Relaxed structures from a DFT study of CO adsorbed on amorphous SiO2 with 2.1 OSiMe3 and 2.1 OH per nm²

They can include metastable forms and reference structures, such as a clean host or a free molecule. Learned potentials proposed many of the starting structures, and made any amorphous part.

A slab (C10H36O61Si32), relaxed in r2SCAN+rVV10 with the first 34 atoms held:
139
Lattice="12.0481 0 0 -0.1842 12.0409 0 0 0 31" pbc="T T F"
H 6.495 8.504 5
H 1.397 2.37 5.221
H 5.891 4.253 5.189
H 11.44 11.547 5.236
O 0.269 11.591 5.618
O 0.771 2.226 5.933
O 8.161 3.645 6.092
H 10.633 4.226 6.212
Si 6.606 3.958 6.436
Si 6.571 8.685 6.449
Si 0.771 0.764 6.654
O 7.192 10.182 6.744
H 2.94 4.14 6.884
Si 9.444 3.98 7.027
O 5.941 2.668 7.147
O 7.549 7.546 7.092
O 5.076 8.57 7.086
O 2.237 0.405 7.21
O 6.488 5.182 7.481
O 9.145 0.083 7.704
O 11.695 0.874 7.784
O 9.067 5.368 7.81
O 3.884 10.753 7.875
O 9.703 2.679 7.951
Si 7.654 6.183 7.968
Si 7.948 10.878 8
Si 3.326 0.06 8.346
Si 10.2 1.178 8.301
Si 4.285 9.267 8.312
O 8.806 9.659 8.647
O 2.967 8.441 8.835
O 6.863 11.426 9.101
O 5.329 9.28 9.562
O 2.308 11.819 9.685
Si 3.017 4.299 8.331
O 3.027 5.895 8.458
O 4.473 1.161 8.66
Si 5.365 2.512 8.666
O 4.384 3.742 8.991
O 1.804 3.609 9.159
O 7.314 6.446 9.526
Si 2.854 7.02 9.574
O 6.538 2.61 9.797
O 10.34 1.098 9.907
Si 9.199 9.475 10.211
O 1.411 6.781 10.277
O 10.676 10.032 10.47
O 11.74 3.263 10.566
O 4.138 7.029 10.581
Si 1.308 3.322 10.678
O 9.009 7.966 10.723
Si 7.1 11.478 10.701
O 9.043 3.166 10.785
Si 10.459 2.357 10.935
Si 4.965 8.401 10.915
Si 7.608 2.43 11.003
Si 7.665 7.081 10.964
Si 2.007 0.3 11.134
O 7.94 0.849 11.079
O 8.172 10.351 11.105
O 1.983 1.933 11.215
O 0.314 11.845 11.358
O 6.408 7.983 11.513
O 1.706 4.582 11.652
Si 1.171 6.125 11.749
O 5.843 11.268 11.695
O 3.954 9.261 11.836
Si 11.402 10.631 11.782
O 7.969 5.995 12.103
O 11.711 6.142 12.343
O 0.233 9.385 12.316
O 2.75 11.631 12.264
O 10.722 1.837 12.433
O 7.098 2.773 12.504
O 1.938 7.205 12.712
O 10.31 11.261 12.828
Si 3.353 10.279 12.942
Si 1.131 8.496 13.332
H 7.944 10.224 13.329
Si 5.943 11.223 13.342
Si 10.291 0.714 13.507
H 4.326 3.068 13.624
H 5.074 4.665 13.745
Si 8.329 6.172 13.691
Si 7.336 1.85 13.838
O 9.717 7.017 13.798
O 7.126 10.233 13.841
O 6.219 0.692 13.871
O 8.755 1.069 13.904
Si 11.254 6.552 13.875
O 2.256 9.52 13.872
O 4.552 10.678 13.933
H 6.874 7.83 14.174
C 4.551 3.889 14.311
O 8.639 4.762 14.373
O 0.088 7.85 14.381
O 7.148 6.956 14.475
H 3.598 4.306 14.642
H 7.97 4.163 14.746
C 4.301 7.483 14.743
O 11.199 0.774 14.823
O 11.55 5.338 14.865
O 7.058 2.779 15.131
H 10.587 9.686 15.233
O 3.799 6.968 15.612
Si 5.568 3.298 15.756
H 9.113 10.515 15.75
H 1.318 11.023 15.76
H 4.495 1.073 15.921
H 0.593 2.751 15.862
C 10.161 10.328 16.006
H 1.9 3.904 16.146
Si 11.105 11.917 16.23
H 6.451 5.512 16.429
C 0.926 3.566 16.508
Si 11.755 4.972 16.469
H 1.594 0.51 16.641
C 4.752 1.871 16.62
C 0.859 11.611 16.559
H 9.663 3.66 16.672
C 5.998 4.659 16.939
H 1.347 6.777 16.93
H 10.166 9.759 16.94
H 3.829 2.206 17.102
H 9.41 5.343 17.123
C 10.108 4.506 17.197
H 11.753 7.313 17.28
H 9.467 1.103 17.361
H 5.398 1.451 17.394
C 0.389 6.465 17.351
H 1.065 3.173 17.518
H 5.102 5.018 17.452
H 0.998 11.06 17.492
C 10.507 0.865 17.598
H 6.699 4.302 17.698
H 11.032 1.804 17.774
H 10.208 4.242 18.254
H 0.542 6.247 18.411
H 10.514 0.295 18.53

A slab (C10H36O61Si32), relaxed in r2SCAN+rVV10 with the first 34 atoms held:
139
Lattice="12.0481 0 0 -0.1842 12.0409 0 0 0 31" pbc="T T F"
H 6.495 8.504 5
H 1.397 2.37 5.221
H 5.891 4.253 5.189
H 11.44 11.547 5.236
O 0.269 11.591 5.618
O 0.771 2.226 5.933
O 8.161 3.645 6.092
H 10.633 4.226 6.212
Si 6.606 3.958 6.436
Si 6.571 8.685 6.449
Si 0.771 0.764 6.654
O 7.192 10.182 6.744
H 2.94 4.14 6.884
Si 9.444 3.98 7.027
O 5.941 2.668 7.147
O 7.549 7.546 7.092
O 5.076 8.57 7.086
O 2.237 0.405 7.21
O 6.488 5.182 7.481
O 9.145 0.083 7.704
O 11.695 0.874 7.784
O 9.067 5.368 7.81
O 3.884 10.753 7.875
O 9.703 2.679 7.951
Si 7.654 6.183 7.968
Si 7.948 10.878 8
Si 3.326 0.06 8.346
Si 10.2 1.178 8.301
Si 4.285 9.267 8.312
O 8.806 9.659 8.647
O 2.967 8.441 8.835
O 6.863 11.426 9.101
O 5.329 9.28 9.562
O 2.308 11.819 9.685
Si 3.016 4.297 8.331
O 3.021 5.894 8.454
O 4.473 1.162 8.66
Si 5.365 2.513 8.666
O 4.385 3.744 8.99
O 1.806 3.604 9.162
O 7.319 6.438 9.529
Si 2.853 7.018 9.571
O 6.538 2.611 9.797
O 10.339 1.094 9.907
Si 9.204 9.473 10.21
O 1.412 6.78 10.275
O 10.683 10.021 10.474
O 11.74 3.257 10.566
O 4.141 7.024 10.573
Si 1.307 3.319 10.681
O 9.011 7.964 10.72
Si 7.103 11.477 10.701
O 9.044 3.164 10.788
Si 10.459 2.352 10.936
Si 4.968 8.394 10.91
Si 7.608 2.43 11.003
Si 7.669 7.079 10.965
Si 2.011 0.295 11.138
O 7.939 0.849 11.079
O 8.178 10.353 11.103
O 1.982 1.929 11.22
O 0.321 11.835 11.368
O 6.412 7.986 11.503
O 1.698 4.581 11.654
Si 1.169 6.127 11.749
O 5.849 11.265 11.698
O 3.964 9.245 11.847
Si 11.407 10.62 11.789
O 7.969 6.009 12.121
O 11.706 6.157 12.338
O 0.239 9.379 12.333
O 2.763 11.624 12.262
O 10.721 1.829 12.434
O 7.097 2.773 12.505
O 1.944 7.201 12.709
O 10.307 11.253 12.826
Si 3.361 10.272 12.943
Si 1.145 8.486 13.343
H 7.968 10.258 13.338
Si 5.951 11.223 13.344
Si 10.287 0.705 13.506
H 4.282 3.312 13.686
Si 8.308 6.251 13.709
Si 7.333 1.851 13.839
H 5.202 4.817 13.822
O 9.72 7.061 13.8
O 7.142 10.235 13.839
O 6.217 0.691 13.878
O 8.75 1.064 13.9
Si 11.248 6.563 13.871
O 2.271 9.513 13.877
O 4.567 10.659 13.933
H 7.013 8.036 14.216
C 4.619 4.083 14.385
O 7.134 7.103 14.432
O 0.103 7.841 14.392
O 8.581 4.867 14.454
H 7.925 4.208 14.733
O 11.192 0.759 14.825
H 3.734 4.604 14.76
O 11.522 5.332 14.845
O 7.067 2.792 15.124
H 10.552 9.68 15.226
C 4.107 7.565 15.702
H 0.503 2.668 15.776
Si 5.614 3.366 15.784
H 9.092 10.513 15.775
H 1.298 10.977 15.752
H 4.463 1.178 15.888
H 1.875 3.767 15.917
C 10.142 10.318 16.01
O 4.775 8.351 16.152
Si 11.1 11.9 16.231
C 0.926 3.478 16.374
Si 11.816 4.932 16.426
H 6.577 5.528 16.505
C 0.853 11.576 16.549
H 1.599 0.469 16.619
C 4.743 1.949 16.609
H 9.688 3.706 16.728
H 1.51 6.654 16.787
H 10.161 9.743 16.941
C 6.122 4.669 17.004
H 3.829 2.3 17.096
C 10.196 4.524 17.242
H 9.53 5.39 17.216
C 0.575 6.378 17.28
H -0.071 7.259 17.275
H 9.483 1.121 17.356
H 5.372 1.485 17.372
H 1.14 3.091 17.374
H 0.991 11.031 17.486
C 10.516 0.857 17.6
H 5.249 5.028 17.557
H 6.838 4.275 17.729
H 11.061 1.783 17.787
H 10.338 4.237 18.288
H 0.801 6.134 18.322
H 10.501 0.282 18.529

A slab (C10H36O61Si32), relaxed in r2SCAN+rVV10 with the first 34 atoms held:
139
Lattice="12.0481 0 0 -0.1842 12.0409 0 0 0 31" pbc="T T F"
H 6.495 8.504 5
H 1.397 2.37 5.221
H 5.891 4.253 5.189
H 11.44 11.547 5.236
O 0.269 11.591 5.618
O 0.771 2.226 5.933
O 8.161 3.645 6.092
H 10.633 4.226 6.212
Si 6.606 3.958 6.436
Si 6.571 8.685 6.449
Si 0.771 0.764 6.654
O 7.192 10.182 6.744
H 2.94 4.14 6.884
Si 9.444 3.98 7.027
O 5.941 2.668 7.147
O 7.549 7.546 7.092
O 5.076 8.57 7.086
O 2.237 0.405 7.21
O 6.488 5.182 7.481
O 9.145 0.083 7.704
O 11.695 0.874 7.784
O 9.067 5.368 7.81
O 3.884 10.753 7.875
O 9.703 2.679 7.951
Si 7.654 6.183 7.968
Si 7.948 10.878 8
Si 3.326 0.06 8.346
Si 10.2 1.178 8.301
Si 4.285 9.267 8.312
O 8.806 9.659 8.647
O 2.967 8.441 8.835
O 6.863 11.426 9.101
O 5.329 9.28 9.562
O 2.308 11.819 9.685
Si 3.016 4.297 8.331
O 3.02 5.893 8.455
O 4.472 1.162 8.66
Si 5.365 2.513 8.665
O 4.385 3.745 8.99
O 1.807 3.601 9.161
O 7.317 6.439 9.528
Si 2.852 7.018 9.572
O 6.538 2.61 9.796
O 10.339 1.095 9.907
Si 9.203 9.473 10.211
O 1.41 6.779 10.276
O 10.681 10.023 10.479
O 11.74 3.258 10.564
O 4.14 7.024 10.573
Si 1.308 3.318 10.68
O 9.011 7.964 10.718
Si 7.102 11.477 10.701
O 9.044 3.165 10.786
Si 10.459 2.354 10.935
Si 4.967 8.394 10.91
Si 7.608 2.43 11.002
Si 7.668 7.08 10.963
Si 2.01 0.294 11.138
O 7.939 0.849 11.08
O 8.177 10.352 11.104
O 1.981 1.928 11.22
O 0.319 11.835 11.368
O 6.412 7.986 11.503
O 1.7 4.579 11.652
O 5.848 11.266 11.697
Si 1.169 6.125 11.75
O 3.964 9.244 11.848
Si 11.404 10.623 11.794
O 7.968 6.006 12.116
O 11.707 6.148 12.343
O 0.233 9.382 12.343
O 2.758 11.621 12.263
O 10.72 1.835 12.434
O 7.097 2.774 12.503
O 1.943 7.201 12.708
O 10.307 11.261 12.833
Si 3.36 10.27 12.944
Si 1.142 8.483 13.346
H 7.965 10.254 13.334
Si 5.95 11.222 13.344
Si 10.288 0.714 13.51
H 4.29 3.232 13.637
Si 8.305 6.246 13.704
Si 7.332 1.854 13.839
H 5.158 4.767 13.765
O 9.716 7.057 13.797
O 7.141 10.234 13.838
O 6.219 0.691 13.876
O 8.751 1.073 13.905
Si 11.244 6.557 13.875
O 2.272 9.507 13.879
O 4.565 10.661 13.933
H 7.008 8.027 14.225
C 4.589 4.023 14.33
O 8.576 4.857 14.44
O 7.129 7.091 14.43
O 0.102 7.833 14.395
H 7.917 4.21 14.736
H 3.679 4.516 14.682
O 11.193 0.775 14.828
O 11.505 5.327 14.854
O 7.053 2.795 15.122
H 10.58 9.683 15.213
C 3.944 7.454 15.738
H 1.333 11.018 15.697
H 0.603 2.733 15.814
Si 5.582 3.357 15.755
H 9.122 10.514 15.77
H 4.457 1.157 15.888
O 4.681 8.249 16.039
C 10.174 10.319 16.001
H 1.891 3.915 16.06
Si 11.128 11.903 16.223
Si 11.734 4.934 16.448
C 0.936 3.556 16.451
H 6.504 5.548 16.45
C 0.888 11.591 16.513
H 1.623 0.489 16.602
C 4.726 1.941 16.598
H 9.669 3.58 16.636
H 1.292 6.761 16.919
H 10.196 9.741 16.929
C 6.053 4.691 16.956
H 3.808 2.29 17.078
H 9.392 5.245 17.134
C 10.105 4.419 17.181
H 11.694 7.261 17.303
H 9.522 1.088 17.409
H 5.358 1.497 17.371
C 0.347 6.425 17.351
H 1.042 11.024 17.435
H 1.112 3.165 17.456
H 5.168 5.048 17.489
C 10.564 0.834 17.62
H 6.763 4.318 17.697
H 11.104 1.764 17.805
H 10.22 4.127 18.228
H 0.519 6.192 18.405
H 10.583 0.247 18.542

A slab (C10H36O61Si32), relaxed in r2SCAN+rVV10 with the first 34 atoms held:
139
Lattice="12.0481 0 0 -0.1842 12.0409 0 0 0 31" pbc="T T F"
H 6.495 8.504 5
H 1.397 2.37 5.221
H 5.891 4.253 5.189
H 11.44 11.547 5.236
O 0.269 11.591 5.618
O 0.771 2.226 5.933
O 8.161 3.645 6.092
H 10.633 4.226 6.212
Si 6.606 3.958 6.436
Si 6.571 8.685 6.449
Si 0.771 0.764 6.654
O 7.192 10.182 6.744
H 2.94 4.14 6.884
Si 9.444 3.98 7.027
O 5.941 2.668 7.147
O 7.549 7.546 7.092
O 5.076 8.57 7.086
O 2.237 0.405 7.21
O 6.488 5.182 7.481
O 9.145 0.083 7.704
O 11.695 0.874 7.784
O 9.067 5.368 7.81
O 3.884 10.753 7.875
O 9.703 2.679 7.951
Si 7.654 6.183 7.968
Si 7.948 10.878 8
Si 3.326 0.06 8.346
Si 10.2 1.178 8.301
Si 4.285 9.267 8.312
O 8.806 9.659 8.647
O 2.967 8.441 8.835
O 6.863 11.426 9.101
O 5.329 9.28 9.562
O 2.308 11.819 9.685
Si 3.016 4.297 8.331
O 3.022 5.893 8.453
O 4.473 1.162 8.66
Si 5.365 2.513 8.666
O 4.385 3.744 8.991
O 1.807 3.603 9.162
O 7.32 6.437 9.529
Si 2.854 7.017 9.57
O 6.538 2.61 9.796
O 10.34 1.094 9.907
Si 9.205 9.473 10.21
O 1.413 6.779 10.274
O 10.683 10.024 10.473
O 11.74 3.257 10.567
O 4.143 7.022 10.571
Si 1.308 3.319 10.681
O 9.012 7.964 10.719
Si 7.103 11.476 10.701
O 9.044 3.164 10.789
Si 10.459 2.352 10.937
Si 4.968 8.393 10.909
Si 7.608 2.429 11.003
Si 7.669 7.079 10.965
Si 2.013 0.295 11.139
O 7.939 0.848 11.079
O 8.179 10.352 11.103
O 1.982 1.928 11.221
O 0.324 11.831 11.373
O 6.413 7.987 11.501
O 1.7 4.58 11.654
Si 1.171 6.127 11.748
O 5.849 11.265 11.699
O 3.963 9.243 11.845
Si 11.406 10.619 11.79
O 7.968 6.01 12.123
O 11.707 6.156 12.336
O 0.231 9.374 12.336
O 2.768 11.626 12.262
O 10.721 1.829 12.435
O 7.096 2.772 12.504
O 1.946 7.2 12.709
O 10.305 11.253 12.826
Si 3.362 10.27 12.942
Si 1.144 8.485 13.343
H 7.972 10.262 13.331
Si 5.952 11.22 13.345
Si 10.286 0.705 13.506
H 4.303 3.303 13.662
Si 8.307 6.264 13.709
Si 7.331 1.85 13.838
H 5.187 4.827 13.819
O 9.723 7.064 13.797
O 7.148 10.235 13.836
O 6.216 0.688 13.879
O 8.748 1.064 13.899
Si 11.249 6.56 13.87
O 2.267 9.515 13.873
O 4.57 10.651 13.933
H 7.05 8.074 14.221
C 4.615 4.075 14.37
O 7.14 7.133 14.422
O 0.107 7.834 14.395
O 8.568 4.883 14.465
H 7.914 4.216 14.728
H 3.712 4.569 14.738
O 11.188 0.757 14.826
O 11.516 5.324 14.838
O 7.064 2.794 15.121
H 10.548 9.675 15.208
O 3.947 7.354 15.496
H 0.515 2.665 15.746
H 1.3 10.974 15.73
Si 5.608 3.368 15.776
H 9.09 10.508 15.764
H 4.443 1.187 15.879
H 1.878 3.771 15.911
C 10.14 10.309 15.997
C 4.644 8.042 16.053
Si 11.101 11.888 16.226
C 0.927 3.47 16.358
Si 11.803 4.913 16.418
H 6.577 5.53 16.494
C 0.855 11.563 16.535
H 1.599 0.456 16.616
C 4.737 1.951 16.601
H 9.688 3.662 16.698
H 1.481 6.649 16.809
H 10.158 9.728 16.923
C 6.109 4.677 16.992
H 3.832 2.306 17.102
C 10.183 4.481 17.221
H 9.507 5.34 17.196
C 0.543 6.36 17.289
H -0.111 7.235 17.284
H 9.489 1.098 17.374
H 5.371 1.479 17.355
H 1.137 3.074 17.355
H 5.233 5.047 17.531
H 0.996 11.007 17.465
C 10.524 0.835 17.606
H 6.813 4.282 17.728
H 11.069 1.761 17.793
H 10.323 4.189 18.265
H 0.761 6.11 18.331
H 10.52 0.255 18.532

A slab (C10H36O61Si32), relaxed in r2SCAN+rVV10 with the first 34 atoms held:
139
Lattice="12.0481 0 0 -0.1842 12.0409 0 0 0 31" pbc="T T F"
H 6.495 8.504 5
H 1.397 2.37 5.221
H 5.891 4.253 5.189
H 11.44 11.547 5.236
O 0.269 11.591 5.618
O 0.771 2.226 5.933
O 8.161 3.645 6.092
H 10.633 4.226 6.212
Si 6.606 3.958 6.436
Si 6.571 8.685 6.449
Si 0.771 0.764 6.654
O 7.192 10.182 6.744
H 2.94 4.14 6.884
Si 9.444 3.98 7.027
O 5.941 2.668 7.147
O 7.549 7.546 7.092
O 5.076 8.57 7.086
O 2.237 0.405 7.21
O 6.488 5.182 7.481
O 9.145 0.083 7.704
O 11.695 0.874 7.784
O 9.067 5.368 7.81
O 3.884 10.753 7.875
O 9.703 2.679 7.951
Si 7.654 6.183 7.968
Si 7.948 10.878 8
Si 3.326 0.06 8.346
Si 10.2 1.178 8.301
Si 4.285 9.267 8.312
O 8.806 9.659 8.647
O 2.967 8.441 8.835
O 6.863 11.426 9.101
O 5.329 9.28 9.562
O 2.308 11.819 9.685
Si 3.012 4.294 8.331
O 3.022 5.89 8.451
O 4.474 1.161 8.66
Si 5.365 2.513 8.666
O 4.379 3.74 8.992
O 1.799 3.602 9.159
O 7.32 6.438 9.53
Si 2.859 7.017 9.565
O 6.536 2.621 9.799
O 10.336 1.091 9.907
Si 9.203 9.471 10.21
O 1.413 6.788 10.262
O 10.686 10.014 10.465
O 11.735 3.247 10.577
O 4.144 7.02 10.568
Si 1.302 3.313 10.678
O 9.007 7.963 10.724
Si 7.1 11.475 10.701
O 9.043 3.159 10.805
Si 10.455 2.339 10.947
Si 4.966 8.394 10.91
Si 7.601 2.431 11.009
Si 7.665 7.076 10.968
Si 2.013 0.292 11.14
O 7.93 0.851 11.071
O 8.181 10.356 11.103
O 1.983 1.927 11.221
O 0.322 11.831 11.362
O 6.41 7.985 11.505
O 1.689 4.584 11.644
Si 1.163 6.132 11.729
O 5.847 11.262 11.7
O 3.955 9.24 11.843
Si 11.417 10.608 11.778
O 7.961 6.003 12.123
O 11.692 6.179 12.296
O 0.255 9.365 12.307
O 2.759 11.618 12.265
O 10.72 1.808 12.444
O 7.087 2.767 12.512
O 1.944 7.182 12.711
O 10.321 11.228 12.824
Si 3.356 10.263 12.947
Si 1.147 8.48 13.334
H 7.96 10.263 13.335
Si 5.94 11.22 13.347
Si 10.27 0.673 13.502
Si 8.301 6.241 13.713
O 8.717 0.998 13.843
Si 7.325 1.824 13.833
H 4.476 3.579 13.811
Si 11.241 6.565 13.838
O 9.714 7.048 13.797
O 7.137 10.239 13.84
O 6.182 0.692 13.88
O 2.267 9.502 13.88
O 4.563 10.643 13.934
H 1.945 3.555 14.043
H 5.379 5.06 14.175
H 6.996 8.018 14.22
O 7.133 7.089 14.442
O 0.097 7.832 14.375
O 8.589 4.86 14.461
H 0.654 2.479 14.608
C 4.791 4.25 14.615
H 7.948 4.17 14.693
O 11.52 5.321 14.8
O 11.119 0.744 14.853
C 1.401 3.21 14.924
H 3.893 4.697 15.043
O 7.141 2.749 15.141
H 10.764 9.682 15.244
H 2.108 2.703 15.584
H 2.394 6.328 15.592
H 9.151 10.297 15.628
Si 0.592 4.629 15.794
H 4.416 1.267 15.881
Si 5.76 3.35 15.92
C 10.187 10.247 15.977
H 1.24 11.433 16.223
Si 10.872 11.947 16.307
C 1.801 5.906 16.407
C 4.823 1.924 16.652
H 9.646 4.086 16.766
H 6.955 5.332 16.784
H 8.993 1.111 16.941
H 1.284 6.732 16.9
H 10.182 9.667 16.904
C 0.564 11.899 16.945
H 2.485 5.455 17.129
H 1.105 0.868 17.157
C 6.399 4.501 17.224
H 5.468 1.324 17.299
H 3.992 2.287 17.263
C 11.695 3.988 17.332
C 9.902 0.798 17.461
C 10.28 4.415 17.596
H 10.217 5.508 17.586
H 5.571 4.924 17.798
H 10.371 1.674 17.908
H 7.056 3.979 17.924
H 0.623 11.327 17.875
O 0.255 3.242 18.087
H 9.605 0.132 18.276
H 9.914 4.021 18.544

A slab (C9H36O60Si32), relaxed in r2SCAN+rVV10 with the first 34 atoms held:
137
Lattice="12.0481 0 0 -0.1842 12.0409 0 0 0 31" pbc="T T F"
H 6.495 8.504 5
H 1.397 2.37 5.221
H 5.891 4.253 5.189
H 11.44 11.547 5.236
O 0.269 11.591 5.618
O 0.771 2.226 5.933
O 8.161 3.645 6.092
H 10.633 4.226 6.212
Si 6.606 3.958 6.436
Si 6.571 8.685 6.449
Si 0.771 0.764 6.654
O 7.192 10.182 6.744
H 2.94 4.14 6.884
Si 9.444 3.98 7.027
O 5.941 2.668 7.147
O 7.549 7.546 7.092
O 5.076 8.57 7.086
O 2.237 0.405 7.21
O 6.488 5.182 7.481
O 9.145 0.083 7.704
O 11.695 0.874 7.784
O 9.067 5.368 7.81
O 3.884 10.753 7.875
O 9.703 2.679 7.951
Si 7.654 6.183 7.968
Si 7.948 10.878 8
Si 3.326 0.06 8.346
Si 10.2 1.178 8.301
Si 4.285 9.267 8.312
O 8.806 9.659 8.647
O 2.967 8.441 8.835
O 6.863 11.426 9.101
O 5.329 9.28 9.562
O 2.308 11.819 9.685
Si 3.015 4.297 8.332
O 3.023 5.894 8.454
O 4.473 1.161 8.66
Si 5.365 2.513 8.666
O 4.383 3.743 8.991
O 1.804 3.607 9.163
O 7.319 6.438 9.529
Si 2.856 7.018 9.57
O 6.537 2.614 9.799
O 10.337 1.093 9.907
Si 9.203 9.472 10.21
O 1.415 6.782 10.275
O 10.684 10.019 10.466
O 11.738 3.254 10.568
O 4.144 7.023 10.572
Si 1.305 3.319 10.682
O 9.01 7.964 10.722
Si 7.103 11.477 10.701
O 9.043 3.163 10.793
Si 10.457 2.349 10.938
Si 4.968 8.395 10.91
Si 7.606 2.43 11.006
Si 7.667 7.078 10.967
Si 2.012 0.296 11.138
O 7.936 0.85 11.077
O 8.18 10.354 11.103
O 1.984 1.93 11.22
O 0.319 11.84 11.361
O 6.412 7.987 11.505
O 1.691 4.581 11.656
Si 1.166 6.129 11.746
O 5.848 11.266 11.698
O 3.962 9.245 11.846
Si 11.413 10.618 11.777
O 7.964 6.005 12.122
O 11.698 6.172 12.32
O 0.256 9.379 12.308
O 2.758 11.622 12.264
O 10.72 1.822 12.435
O 7.097 2.771 12.509
O 1.942 7.193 12.717
O 10.314 11.241 12.821
Si 3.359 10.27 12.945
Si 1.145 8.489 13.335
H 7.964 10.254 13.335
Si 5.948 11.223 13.344
Si 10.286 0.692 13.499
Si 8.307 6.242 13.711
Si 7.336 1.841 13.838
H 4.314 3.559 13.814
O 9.713 7.061 13.796
O 7.14 10.238 13.839
O 6.21 0.692 13.88
O 8.745 1.04 13.884
Si 11.244 6.573 13.856
O 2.27 9.509 13.879
O 4.565 10.658 13.934
H 5.308 5.005 14.057
H 6.985 8.006 14.215
O 7.132 7.08 14.445
O 0.088 7.858 14.378
O 8.599 4.86 14.453
C 4.706 4.248 14.567
H 7.952 4.189 14.721
O 11.183 0.746 14.822
O 11.54 5.34 14.82
H 3.855 4.768 15.016
O 7.099 2.777 15.131
H 10.508 9.683 15.239
H 0.451 2.631 15.698
H 1.879 3.662 15.743
H 4.391 1.262 15.816
H 9.049 10.53 15.771
H 1.259 10.942 15.789
Si 5.695 3.366 15.873
C 10.095 10.327 16.018
Si 11.068 11.899 16.237
C 0.947 3.422 16.263
Si 11.91 4.926 16.381
H 1.571 0.442 16.641
C 4.762 1.931 16.595
C 0.813 11.555 16.576
H 6.822 5.387 16.733
H 1.707 6.562 16.653
H 9.749 3.8 16.786
H 10.1 9.754 16.95
H 3.903 2.291 17.166
C 6.302 4.535 17.178
C 0.782 6.332 17.188
H 0.182 7.244 17.211
H 9.46 1.165 17.326
H 5.39 1.345 17.27
H 1.206 3.03 17.25
C 10.317 4.591 17.279
H 9.69 5.486 17.288
H 0.936 11.019 17.52
C 10.485 0.884 17.586
H 11.045 1.802 17.767
H 5.463 4.926 17.759
H 6.988 4.038 17.868
H 1.045 6.077 18.218
H 10.494 4.293 18.316
H 10.448 0.322 18.523
